Relaxed structures: Fm-3m TiC(100) on P63/mmc Ru(10-10)

6 cells of TiC(100) on 5 of Ru(10-10), with [01-3] along [2-423]; the film is strained by +4.0% and −1.4% in the plane and −0.4% along its normal. The learned potential PET-MAD placed the film on the substrate, for up to three pairs of terminations. DFT then relaxed up to 6 Å on each side of the interface, with the rest of the substrate held and the rest of the film rigid, and the same atoms of each slab alone.

The interface (36 C, 50 Ru and 36 Ti atoms), relaxed in r2SCAN+rVV10:
122
Lattice="-5.3983 4.2669 0 -2.6992 -8.5338 0 0 0 35.84" pbc="T T F"
Ru -5.397 -5.338 6.622
Ru -2.698 -5.338 6.622
Ru -5.397 -1.071 6.622
Ru -2.698 -1.071 6.622
Ru -5.397 3.196 6.622
Ru -6.746 -3.204 7.284
Ru -4.047 -3.204 7.284
Ru -1.348 -3.204 7.284
Ru -4.047 1.063 7.284
Ru -1.348 1.063 7.284
Ru -4.05 -5.335 8.807
Ru -6.749 -1.068 8.807
Ru -4.05 -1.068 8.807
Ru -1.35 -1.068 8.807
Ru -4.05 3.199 8.807
Ru -2.699 -7.469 9.577
Ru -5.399 -3.202 9.577
Ru -2.699 -3.202 9.577
Ru -5.399 1.065 9.577
Ru -2.699 1.065 9.577
Ru -5.399 -5.334 11.161
Ru -2.7 -5.334 11.161
Ru -5.399 -1.067 11.161
Ru -2.7 -1.067 11.161
Ru -5.399 3.2 11.161
Ru -6.751 -3.211 11.922
Ru -4.048 -3.211 11.927
Ru -1.351 -3.191 11.927
Ru -4.047 1.076 11.922
Ru -1.35 1.066 11.935
Ru -4.031 -5.356 13.529
Ru -6.723 -1.072 13.479
Ru -4.075 -1.063 13.479
Ru -1.368 -1.046 13.53
Ru -4.049 3.199 13.536
Ru -5.38 -3.224 14.228
Ru -2.7 -3.201 14.217
Ru -5.417 1.089 14.228
Ru -2.667 -7.489 14.279
Ru -2.732 1.086 14.279
Ru -2.642 -5.362 15.737
Ru -5.398 -1.068 15.715
Ru -2.757 -1.041 15.738
Ru -5.414 -5.347 15.882
Ru -5.383 3.211 15.882
Ru -3.984 -3.365 16.573
Ru -6.646 -3.078 16.581
Ru -1.414 -3.038 16.573
Ru -4.151 0.942 16.581
Ru -1.35 1.065 16.579
C -5.369 2.359 17.85
C -5.426 -4.497 17.85
C -2.698 -3.202 18.302
Ti -3.332 -5.359 18.488
C -6.762 -1.842 18.457
Ti -2.064 -1.045 18.488
C -4.032 -0.295 18.456
Ti -7.499 -3.971 18.632
Ti -4.754 -2.347 18.63
Ti -6.04 0.21 18.629
C -1.349 1.065 18.567
Ti -3.296 1.835 18.632
C -3.38 -5.318 20.609
C -2.015 -1.086 20.609
C -7.419 -3.949 20.68
Ti -2.698 -3.202 20.656
C -4.724 -2.496 20.668
Ti -6.758 -1.81 20.704
Ti -4.036 -0.327 20.704
C -6.069 0.359 20.667
Ti -1.348 1.065 20.682
C -3.375 1.812 20.68
Ti -5.394 -4.613 20.771
Ti -5.4 2.476 20.771
Ti -3.366 -5.338 22.819
C -5.391 -4.62 22.798
Ti -7.431 -3.898 22.84
C -2.698 -3.202 22.796
Ti -4.711 -2.485 22.826
C -6.754 -1.782 22.8
Ti -2.03 -1.067 22.819
C -4.04 -0.355 22.8
Ti -6.083 0.348 22.826
C -1.348 1.065 22.818
Ti -3.363 1.761 22.84
C -5.403 2.482 22.798
C -3.372 -5.336 24.967
Ti -5.398 -4.624 24.96
C -7.42 -3.913 24.967
Ti -2.699 -3.202 24.96
C -4.721 -2.491 24.967
Ti -6.747 -1.78 24.96
C -2.022 -1.069 24.967
Ti -4.048 -0.357 24.96
C -6.071 0.353 24.967
Ti -1.349 1.065 24.96
C -3.372 1.776 24.967
Ti -5.398 2.487 24.96
Ti -3.374 -5.334 27.095
C -5.398 -4.626 27.109
Ti -7.422 -3.912 27.095
C -2.699 -3.204 27.109
Ti -4.723 -2.49 27.095
C -6.747 -1.781 27.109
Ti -2.024 -1.068 27.095
C -4.048 -0.359 27.109
Ti -6.073 0.355 27.095
C -1.349 1.063 27.109
Ti -3.374 1.777 27.095
C -5.398 2.486 27.109
Ti -5.398 -4.626 29.172
Ti -2.699 -3.204 29.172
Ti -6.748 -1.781 29.172
Ti -4.049 -0.359 29.172
Ti -1.35 1.063 29.172
Ti -5.398 2.486 29.172
C -3.373 -5.335 29.268
C -7.421 -3.913 29.268
C -4.722 -2.49 29.268
C -2.023 -1.068 29.268
C -6.072 0.354 29.268
C -3.373 1.777 29.268

The strained slab of Fm-3m TiC(100) alone (36 C and 36 Ti atoms), relaxed in r2SCAN+rVV10:
72
Lattice="-5.3983 4.2669 0 -2.6992 -8.5338 0 0 0 24" pbc="T T F"
C -5.394 -4.626 6.615
C -2.695 -3.204 6.615
C -6.744 -1.782 6.615
C -4.045 -0.359 6.615
C -1.346 1.063 6.615
C -5.394 2.485 6.615
Ti -3.37 -5.338 6.713
Ti -7.419 -3.916 6.713
Ti -4.72 -2.493 6.713
Ti -2.021 -1.071 6.713
Ti -6.069 0.351 6.713
Ti -3.37 1.774 6.713
C -3.37 -5.338 8.77
Ti -5.394 -4.627 8.797
C -7.419 -3.916 8.77
Ti -2.695 -3.204 8.797
C -4.72 -2.493 8.77
Ti -6.744 -1.782 8.797
C -2.02 -1.071 8.77
Ti -4.045 -0.359 8.797
C -6.069 0.351 8.77
Ti -1.346 1.063 8.797
C -3.37 1.774 8.77
Ti -5.394 2.485 8.797
Ti -3.37 -5.338 10.931
C -5.394 -4.627 10.915
Ti -7.418 -3.915 10.931
C -2.695 -3.205 10.915
Ti -4.719 -2.493 10.931
C -6.744 -1.782 10.915
Ti -2.02 -1.071 10.931
C -4.045 -0.36 10.915
Ti -6.069 0.352 10.931
C -1.345 1.062 10.915
Ti -3.37 1.774 10.931
C -5.394 2.485 10.915
C -3.368 -5.338 13.08
Ti -5.394 -4.626 13.072
C -7.417 -3.916 13.08
Ti -2.695 -3.204 13.072
C -4.718 -2.493 13.08
Ti -6.744 -1.782 13.072
C -2.019 -1.071 13.08
Ti -4.045 -0.359 13.072
C -6.067 0.351 13.08
Ti -1.345 1.063 13.072
C -3.368 1.774 13.08
Ti -5.394 2.485 13.072
Ti -3.37 -5.337 15.207
C -5.394 -4.628 15.222
Ti -7.419 -3.914 15.207
C -2.695 -3.206 15.222
Ti -4.72 -2.492 15.207
C -6.744 -1.784 15.222
Ti -2.021 -1.07 15.207
C -4.045 -0.361 15.222
Ti -6.069 0.353 15.207
C -1.346 1.061 15.222
Ti -3.37 1.775 15.207
C -5.394 2.483 15.222
Ti -5.395 -4.628 17.285
Ti -2.696 -3.206 17.285
Ti -6.744 -1.783 17.285
Ti -4.045 -0.361 17.285
Ti -1.346 1.061 17.285
Ti -5.395 2.483 17.285
C -3.369 -5.337 17.38
C -7.418 -3.915 17.38
C -4.719 -2.493 17.38
C -2.02 -1.07 17.38
C -6.069 0.352 17.38
C -3.369 1.774 17.38
